Relaxed structures: Fm-3m Co2MnSi(110) on Cmc21 Bi2SiO5(110)

2 cells of Co2MnSi(110) on 1 of Bi2SiO5(110), with [001] along [001]; the film is strained by +2.1% and −4.7% in the plane and +1.5% along its normal. The learned potential PET-MAD placed the film on the substrate, for up to three pairs of terminations. DFT then relaxed up to 6 Å on each side of the interface, with the rest of the substrate held and the rest of the film rigid, and the same atoms of each slab alone.

The interface (16 Bi, 24 Co, 12 Mn, 40 O and 20 Si atoms), relaxed in r2SCAN+rVV10:
112
Lattice="5.3101 0 0 0 8.0458 0 0 0 46.08" pbc="T T F"
Bi 4.846 4.346 7.095
O 3.321 5.763 7.584
O 3.7 2.759 7.686
O 3.202 0.245 8.716
O 0.659 3.653 8.701
Bi 5.043 1.538 8.888
Si 3.053 6.719 8.863
O 1.515 6.429 9.427
O 4.144 6.163 9.987
Bi 2.441 3.776 10.21
Si 0.353 6.205 10.601
O 4.101 2.148 10.699
O 1.429 2.044 10.889
O 0.705 4.795 11.28
O 0.42 7.441 11.623
Bi 2.646 0.336 11.77
Bi 5.302 2.786 12.447
O 3.047 3.943 12.517
O 4.106 1.097 13.33
O 1.451 1.062 13.428
O 3.047 6.556 13.461
Si 2.939 4.976 13.745
Bi 0.021 7.507 14.082
O 1.522 4.688 14.544
O 4.177 4.599 14.789
Bi 2.676 1.78 15.251
Si 0.284 4.311 15.588
O 4.106 0.179 15.905
O 0.392 2.731 15.872
O 1.451 0.144 16.003
O 0.392 5.344 16.816
Bi 2.676 6.473 16.947
Bi 0.021 0.957 17.528
O 3.047 2.085 17.659
O 4.106 7.285 18.472
O 3.047 4.699 18.603
O 1.451 7.25 18.57
Si 2.939 3.119 18.887
Bi 0.021 5.65 19.224
O 1.522 2.83 19.686
O 4.177 2.742 19.931
Bi 2.676 7.968 20.393
Si 0.284 2.453 20.729
O 0.392 0.874 21.014
O 4.106 6.368 21.047
O 1.451 6.332 21.145
O 0.401 3.485 21.961
Bi 2.673 4.631 22.065
Bi 0.015 7.128 22.68
O 3.108 0.12 22.819
O 3.183 2.769 23.527
O 4.144 5.424 23.535
O 1.559 5.296 23.844
Si 2.95 1.238 23.956
Bi 5.206 3.785 24.346
O 1.455 1.044 24.631
O 4.128 0.978 25.113
Bi 2.589 6.082 25.613
Si 0.287 0.48 25.69
O 0.341 6.948 25.719
O 3.907 4.38 26.012
Bi 2.555 2.845 26.808
O 1.394 4.704 26.869
O 0.552 1.245 27.095
Mn 1.271 4.754 28.78
Mn 1.266 0.71 28.87
Co 5.187 6.731 29.117
Co 5.25 2.731 29.22
Co 2.663 6.739 29.167
Si 3.871 0.729 29.292
Co 2.678 2.731 29.281
Si 3.947 4.691 29.261
Co 2.568 0.698 31.139
Co 5.289 0.689 31.124
Si 1.284 2.715 31.148
Co 2.581 4.724 31.12
Co 5.307 4.727 31.124
Si 1.28 6.729 31.091
Mn 3.942 6.731 31.143
Mn 3.97 2.713 31.199
Mn 1.281 0.696 33.149
Si 3.94 0.694 33.12
Co 2.617 2.71 33.149
Mn 1.29 4.725 33.144
Si 3.942 4.727 33.116
Co 2.611 6.734 33.133
Co 5.273 6.731 33.133
Co 5.282 2.713 33.163
Co 2.615 0.698 35.139
Co 5.271 0.698 35.139
Si 1.288 2.709 35.139
Mn 3.943 2.709 35.139
Co 2.615 4.721 35.139
Co 5.271 4.721 35.139
Si 1.288 6.732 35.139
Mn 3.943 6.732 35.139
Mn 1.288 0.698 37.138
Si 3.943 0.698 37.138
Co 2.615 2.709 37.138
Co 5.271 2.709 37.138
Mn 1.288 4.721 37.138
Si 3.943 4.721 37.138
Co 2.615 6.732 37.138
Co 5.271 6.732 37.138
Co 2.615 0.698 39.137
Co 5.271 0.698 39.137
Si 1.288 2.709 39.137
Mn 3.943 2.709 39.137
Co 2.615 4.721 39.137
Co 5.271 4.721 39.137
Si 1.288 6.732 39.137
Mn 3.943 6.732 39.137

The slab of Cmc21 Bi2SiO5(110) alone (16 Bi, 40 O and 8 Si atoms), relaxed in r2SCAN+rVV10:
64
Lattice="5.3101 0 0 0 8.0458 0 0 0 33.6" pbc="T T F"
Bi 4.846 4.346 6.658
O 3.321 5.763 7.147
O 3.7 2.759 7.249
O 3.202 0.245 8.279
O 0.659 3.653 8.264
Si 3.053 6.719 8.425
Bi 5.043 1.538 8.451
O 1.515 6.429 8.99
O 4.144 6.163 9.549
Bi 2.441 3.776 9.772
Si 0.353 6.205 10.164
O 4.101 2.148 10.261
O 1.429 2.044 10.452
O 0.705 4.795 10.842
O 0.42 7.441 11.185
Bi 2.646 0.336 11.333
Bi 5.302 2.786 12.01
O 3.047 3.943 12.08
O 4.106 1.097 12.893
O 1.451 1.062 12.991
O 3.047 6.556 13.024
Si 2.939 4.976 13.308
Bi 0.021 7.507 13.645
O 1.522 4.688 14.107
O 4.177 4.599 14.352
Bi 2.676 1.78 14.814
Si 0.284 4.311 15.15
O 0.392 2.731 15.435
O 4.106 0.179 15.468
O 1.451 0.144 15.566
O 0.392 5.344 16.379
Bi 2.676 6.473 16.509
Bi 0.021 0.957 17.091
O 3.047 2.085 17.222
O 4.106 7.285 18.035
O 1.451 7.25 18.133
O 3.047 4.699 18.166
Si 2.939 3.119 18.45
Bi 0.021 5.65 18.786
O 1.522 2.83 19.249
O 4.177 2.742 19.493
Bi 2.676 7.968 19.956
Si 0.284 2.453 20.292
O 0.392 0.874 20.576
O 4.106 6.368 20.61
O 1.451 6.332 20.708
O 0.443 3.495 21.516
Bi 2.653 4.647 21.582
Bi 5.308 7.092 22.27
O 3.077 8.036 22.416
O 3.386 2.642 22.747
O 4.096 5.386 23.154
O 1.465 5.297 23.329
Si 3.028 1.234 23.43
Bi 5.11 3.662 23.84
O 1.518 1.288 24.06
O 4.197 1.017 24.599
Bi 2.415 5.914 25.125
Si 0.42 0.72 25.171
O 3.341 3.787 25.331
O 0.568 7.192 25.302
O 1.07 4.677 26.31
O 0.68 1.673 26.453
Bi 2.207 3.096 26.924

The strained slab of Fm-3m Co2MnSi(110) alone (24 Co, 12 Mn and 12 Si atoms), relaxed in r2SCAN+rVV10:
48
Lattice="5.3101 0 0 0 8.0458 0 0 0 23.04" pbc="T T F"
Mn 1.338 0.636 6.437
Mn 1.338 4.659 6.437
Co 2.72 2.647 6.538
Co 5.266 2.647 6.538
Co 2.72 6.67 6.538
Co 5.266 6.67 6.538
Si 3.993 0.636 6.598
Si 3.993 4.659 6.598
Co 0.025 0.636 8.528
Co 2.651 0.636 8.528
Si 1.338 2.647 8.493
Mn 3.993 2.647 8.537
Co 0.025 4.659 8.528
Co 2.651 4.659 8.528
Si 1.338 6.67 8.493
Mn 3.993 6.67 8.537
Mn 1.338 0.636 10.526
Si 3.993 0.636 10.513
Co 0.014 2.647 10.525
Co 2.662 2.647 10.525
Mn 1.338 4.659 10.526
Si 3.993 4.659 10.513
Co 0.014 6.67 10.525
Co 2.662 6.67 10.525
Co 0.01 0.636 12.519
Co 2.665 0.636 12.519
Si 1.338 2.647 12.519
Mn 3.993 2.647 12.519
Co 0.01 4.659 12.519
Co 2.665 4.659 12.519
Si 1.338 6.67 12.519
Mn 3.993 6.67 12.519
Mn 1.338 0.636 14.518
Si 3.993 0.636 14.518
Co 0.01 2.647 14.518
Co 2.665 2.647 14.518
Mn 1.338 4.659 14.518
Si 3.993 4.659 14.518
Co 0.01 6.67 14.518
Co 2.665 6.67 14.518
Co 0.01 0.636 16.517
Co 2.665 0.636 16.517
Si 1.338 2.647 16.517
Mn 3.993 2.647 16.517
Co 0.01 4.659 16.517
Co 2.665 4.659 16.517
Si 1.338 6.67 16.517
Mn 3.993 6.67 16.517
